Relaxed structures: Im-3 IrAs3(100) on Fm-3m SrS(100)

1 cell of IrAs3(100) on 4 of SrS(100), with [010] along [011]; the film is strained by +0.3% and +0.3% in the plane and +0.0% along its normal. The learned potential PET-MAD placed the film on the substrate, for up to three pairs of terminations. DFT then relaxed up to 6 Å on each side of the interface, with the rest of the substrate held and the rest of the film rigid, and the same atoms of each slab alone.

The interface (72 As, 24 Ir, 24 S and 24 Sr atoms), relaxed in r2SCAN+rVV10:
144
Lattice="8.5205 0 0 0 8.5205 0 0 0 56" pbc="T T F"
S 0.004 0.003 6.914
S 4.264 0.003 6.914
S 0.004 4.264 6.914
S 4.264 4.264 6.914
Sr 2.134 2.133 6.96
Sr 6.394 2.133 6.96
Sr 2.134 6.393 6.96
Sr 6.394 6.393 6.96
Sr 0.005 0.004 9.902
Sr 4.265 0.004 9.902
S 2.133 2.134 9.918
S 6.393 2.134 9.918
Sr 0.005 4.264 9.902
Sr 4.265 4.264 9.902
S 2.133 6.395 9.918
S 6.393 6.395 9.918
S 0 0 12.924
S 4.26 0 12.924
Sr 2.13 2.13 12.924
Sr 6.39 2.13 12.924
S 0 4.26 12.924
S 4.26 4.26 12.924
Sr 2.13 6.39 12.924
Sr 6.39 6.39 12.924
Sr 0 0 15.937
Sr 4.26 0 15.937
S 2.13 2.13 15.937
S 6.39 2.13 15.937
Sr 0 4.26 15.937
Sr 4.26 4.26 15.937
S 2.13 6.39 15.937
S 6.39 6.39 15.937
Sr 2.13 2.111 18.863
S 0.013 4.263 18.95
S 4.247 4.263 18.949
Sr 2.13 6.415 18.945
Sr 6.39 6.385 18.931
S 4.283 0.005 18.966
S 8.496 0.005 18.966
Sr 6.39 2.14 18.969
S 2.128 2.079 21.771
S 2.129 6.497 21.827
S 6.389 2.212 21.909
Sr 4.327 0.01 22.039
Sr 8.452 0.01 22.038
Sr 4.274 4.315 21.961
Sr 8.507 4.314 21.964
S 6.39 6.338 21.976
As 2.132 1.6 24.176
As 2.134 4.101 24.287
As 6.397 8.404 24.786
As 6.398 5.782 24.864
As 1.011 7.069 25.435
As 3.266 7.069 25.434
Ir 0.033 0.676 25.847
Ir 4.244 0.675 25.85
Ir 0.058 4.916 25.808
Ir 4.218 4.916 25.81
As 5.168 2.802 26.537
As 7.628 2.803 26.535
As 2.139 1.535 26.823
As 2.138 4.058 26.819
As 5.117 5.823 27.9
As 7.679 5.823 27.899
As 5.117 8.323 27.903
As 7.68 8.323 27.902
As 2.138 1.527 29.239
As 5.168 2.817 29.168
As 7.629 2.814 29.166
As 2.137 4.111 29.256
Ir 0.009 0.685 30.038
Ir 4.268 0.689 30.041
Ir 0.005 4.947 30.039
Ir 4.267 4.947 30.041
As 6.397 5.784 30.929
As 0.906 7.069 30.867
As 3.37 7.085 30.866
As 6.4 8.371 30.926
As 0.855 1.576 32.163
As 3.445 1.594 32.163
As 0.826 4.04 32.163
As 3.42 4.06 32.161
As 6.397 5.788 33.397
As 6.398 8.378 33.396
As 0.905 7.071 33.46
As 3.372 7.08 33.459
Ir 0.007 0.686 34.286
Ir 4.266 0.687 34.284
Ir 0.008 4.949 34.286
Ir 4.269 4.946 34.283
As 5.166 2.809 35.111
As 7.63 2.825 35.111
As 2.137 1.524 35.174
As 2.139 4.111 35.171
As 5.115 5.836 36.407
As 7.706 5.855 36.408
As 5.086 8.3 36.408
As 7.68 8.321 36.406
As 2.137 1.528 37.642
As 2.138 4.118 37.641
As 5.166 2.811 37.704
As 7.632 2.82 37.704
Ir 0.009 0.685 38.528
Ir 4.268 0.689 38.531
Ir 0.005 4.947 38.529
Ir 4.267 4.947 38.53
As 6.397 5.784 39.419
As 0.906 7.069 39.356
As 3.37 7.085 39.355
As 6.4 8.371 39.416
As 0.855 1.576 40.652
As 3.445 1.594 40.652
As 0.826 4.04 40.653
As 3.42 4.06 40.65
As 6.397 5.788 41.886
As 0.905 7.071 41.949
As 3.372 7.08 41.948
As 6.398 8.378 41.886
Ir 0.007 0.686 42.775
Ir 4.266 0.687 42.773
Ir 0.008 4.949 42.775
Ir 4.269 4.946 42.772
As 5.166 2.809 43.601
As 7.63 2.825 43.6
As 2.133 1.53 43.688
As 2.136 4.101 43.683
As 5.13 5.828 44.861
As 7.687 5.841 44.868
As 5.128 8.315 44.861
As 7.687 8.313 44.866
As 2.149 1.553 46.179
As 5.175 2.81 46.19
As 7.634 2.814 46.186
As 2.151 4.077 46.175
Ir 4.31 0.633 46.892
Ir 4.311 4.993 46.894
Ir 8.512 0.675 46.996
Ir 8.515 4.954 46.994
As 0.998 7.076 47.393
As 3.294 7.073 47.472
As 6.387 5.877 47.776
As 6.386 8.276 47.785
As 0.789 1.7 49.136
As 0.811 3.94 49.136

The strained slab of Im-3 IrAs3(100) alone (72 As and 24 Ir atoms), relaxed in r2SCAN+rVV10:
96
Lattice="8.5205 0 0 0 8.5205 0 0 0 38.4" pbc="T T F"
As 2.135 1.595 6.746
As 2.135 4.048 6.747
As 6.398 5.844 7.479
As 6.398 8.321 7.478
As 1.011 7.082 7.899
As 3.266 7.083 7.9
Ir 0.053 0.694 8.336
Ir 4.224 0.695 8.338
Ir 0.052 4.95 8.337
Ir 4.223 4.951 8.338
As 5.166 2.823 9.038
As 7.631 2.822 9.037
As 2.138 1.569 9.313
As 2.138 4.076 9.314
As 5.107 5.832 10.424
As 7.688 5.832 10.422
As 5.107 8.335 10.424
As 7.689 8.334 10.423
As 5.167 2.824 11.679
As 7.629 2.822 11.678
As 2.138 1.541 11.765
As 2.137 4.106 11.765
Ir 0.009 0.691 12.559
Ir 4.268 0.695 12.562
Ir 0.005 4.953 12.56
Ir 4.267 4.953 12.562
As 0.906 7.075 13.388
As 3.37 7.091 13.387
As 6.399 8.377 13.447
As 6.397 5.79 13.45
As 0.855 1.582 14.684
As 3.445 1.6 14.684
As 0.826 4.046 14.684
As 3.42 4.066 14.682
As 6.397 5.794 15.918
As 6.398 8.384 15.917
As 0.905 7.077 15.981
As 3.372 7.086 15.98
Ir 0.007 0.692 16.807
Ir 4.266 0.693 16.805
Ir 0.008 4.955 16.807
Ir 4.269 4.951 16.804
As 5.166 2.815 17.632
As 7.63 2.831 17.632
As 2.137 1.53 17.695
As 2.139 4.117 17.692
As 5.115 5.842 18.928
As 7.706 5.861 18.929
As 5.086 8.306 18.929
As 7.68 8.327 18.927
As 2.137 1.534 20.163
As 5.165 2.817 20.225
As 7.632 2.826 20.225
As 2.137 4.124 20.162
Ir 0.009 0.691 21.049
Ir 0.005 4.953 21.05
Ir 4.268 0.695 21.052
Ir 4.267 4.953 21.051
As 6.397 5.79 21.94
As 0.906 7.075 21.877
As 3.37 7.091 21.876
As 6.399 8.377 21.937
As 0.855 1.582 23.173
As 3.445 1.6 23.173
As 0.826 4.046 23.174
As 3.42 4.066 23.172
As 6.397 5.794 24.407
As 6.398 8.384 24.407
As 0.905 7.077 24.47
As 3.372 7.086 24.469
Ir 0.007 0.692 25.296
Ir 4.266 0.693 25.294
Ir 0.008 4.955 25.296
Ir 4.269 4.951 25.293
As 5.166 2.815 26.122
As 7.63 2.831 26.121
As 2.133 1.536 26.209
As 2.136 4.107 26.204
As 5.13 5.834 27.383
As 7.687 5.847 27.389
As 5.128 8.321 27.382
As 7.686 8.319 27.387
As 2.149 1.559 28.7
As 5.175 2.816 28.711
As 7.634 2.82 28.707
As 2.151 4.083 28.697
Ir 4.31 0.639 29.413
Ir 4.311 4.999 29.415
Ir 8.512 0.681 29.517
Ir 8.515 4.96 29.515
As 0.998 7.082 29.914
As 3.294 7.079 29.994
As 6.387 5.883 30.297
As 6.386 8.282 30.306
As 0.789 1.706 31.657
As 0.811 3.946 31.657
